Relaxed surfaces of InBi2Al4Sb3 (I-4m2)

Miller indices refer to the conventional cell with roughly a = 4.4 Å, c = 31.2 Å. A slab's termination, or an adsorbate's site, needn't be the most stable one. Unless it was free, the lattice is the bulk crystal's, which may come from another functional.

A (001) slab (4 Al, 2 Bi, 1 In and 3 Sb atoms), relaxed in r2SCAN+rVV10 with the first 4 atoms held:
10
Lattice="4.4478 0 0 0 4.4478 0 0 0 28.4703" pbc="T T F"
Al 0 0 11.831
Sb 0 2.224 13.338
Al 2.224 2.224 14.844
Sb 2.224 0 16.354
Bi 0 2.224 7.138
Al 2.224 2.224 8.807
Sb 2.224 0 10.332
Al 0 0 17.875
Bi 0 2.224 19.48
In 2.224 2.224 21.685

A (1 1 10) slab (20 Al, 10 Bi, 5 In and 15 Sb atoms), relaxed in r2SCAN+rVV10:
50
Lattice="6.2901 0 0 0 22.2957 0 0 0 23.6809" pbc="T T F"
Bi 4.707 11.036 6.716
Bi 4.469 15.948 6.999
Sb 4.659 6.565 7.226
Sb 4.629 2.246 7.337
Sb 4.64 20.227 7.29
In 5.894 13.509 7.643
Al 5.919 8.832 7.823
Al 5.925 18.028 7.989
Al 5.925 0.084 8.107
Al 5.94 4.415 8.073
In 3.389 11.257 9.312
Al 3.288 6.567 9.526
Bi 1.776 8.86 9.458
Al 3.323 15.856 9.519
Bi 1.723 13.614 9.568
Al 3.275 20.163 9.599
Sb 1.719 0.05 9.721
Al 3.299 2.223 9.668
Sb 1.722 4.397 9.706
Sb 1.69 17.989 9.657
Bi 4.805 6.61 11.839
In 0.152 8.986 11.84
Bi 4.805 11.362 11.842
Al 0.13 13.586 11.804
Sb 4.822 15.768 11.772
Al 0.092 17.965 11.818
Sb 4.781 20.134 11.84
Al 0.092 0.007 11.863
Sb 4.822 2.204 11.909
Al 0.13 4.387 11.877
Sb 1.722 13.575 13.975
Al 3.299 15.75 14.013
Sb 1.719 17.922 13.96
Sb 1.69 22.279 14.024
Bi 1.723 4.358 14.113
Al 3.275 20.105 14.082
Al 3.323 2.117 14.162
Bi 1.776 9.112 14.223
Al 3.288 11.405 14.155
In 3.389 6.715 14.369
Al 5.94 13.558 15.607
Al 5.925 17.888 15.574
Al 5.925 22.24 15.692
Al 5.919 9.14 15.858
In 5.894 4.463 16.038
Sb 4.629 15.727 16.344
Sb 4.64 20.041 16.391
Sb 4.659 11.407 16.455
Bi 4.469 2.024 16.682
Bi 4.707 6.936 16.965

A (100) slab (20 Al, 10 Bi, 5 In and 15 Sb atoms), relaxed in r2SCAN+rVV10:
50
Lattice="4.4478 0 0 0 31.6108 0 0 0 23.3556" pbc="T T F"
Bi 0 29.843 6.723
Bi 0 17.796 6.881
Sb 0 4.992 7.056
Sb 0 10.939 7.052
Sb 0 23.811 7.071
In 2.224 16.235 7.719
Al 2.224 28.596 7.71
Al 2.224 3.715 7.771
Al 2.224 9.71 7.837
Al 2.224 22.576 7.853
In 0 31.347 9.229
Bi 2.224 1.558 9.405
Al 0 12.294 9.368
Bi 2.224 13.902 9.372
Al 0 19.002 9.362
Al 0 25.116 9.415
Al 0 6.193 9.455
Sb 2.224 7.711 9.547
Sb 2.224 20.526 9.509
Sb 2.224 26.638 9.491
Al 2.224 3.121 11.678
Sb 0 4.664 11.678
Al 2.224 9.336 11.678
Sb 0 10.88 11.678
In 2.224 15.665 11.678
Bi 0 17.493 11.678
Al 2.224 22.107 11.678
Sb 0 23.644 11.678
Al 2.224 28.175 11.678
Bi 0 29.777 11.678
Sb 2.224 7.711 13.809
Sb 2.224 20.526 13.846
Al 0 6.193 13.901
Al 0 25.116 13.941
Sb 2.224 26.638 13.865
Bi 2.224 1.558 13.95
Al 0 12.294 13.988
Bi 2.224 13.902 13.984
Al 0 19.002 13.994
In 0 31.347 14.127
Al 2.224 9.71 15.519
Al 2.224 22.576 15.503
Al 2.224 3.715 15.584
In 2.224 16.235 15.637
Al 2.224 28.596 15.646
Sb 0 4.992 16.3
Sb 0 10.939 16.304
Sb 0 23.811 16.285
Bi 0 17.796 16.475
Bi 0 29.843 16.632
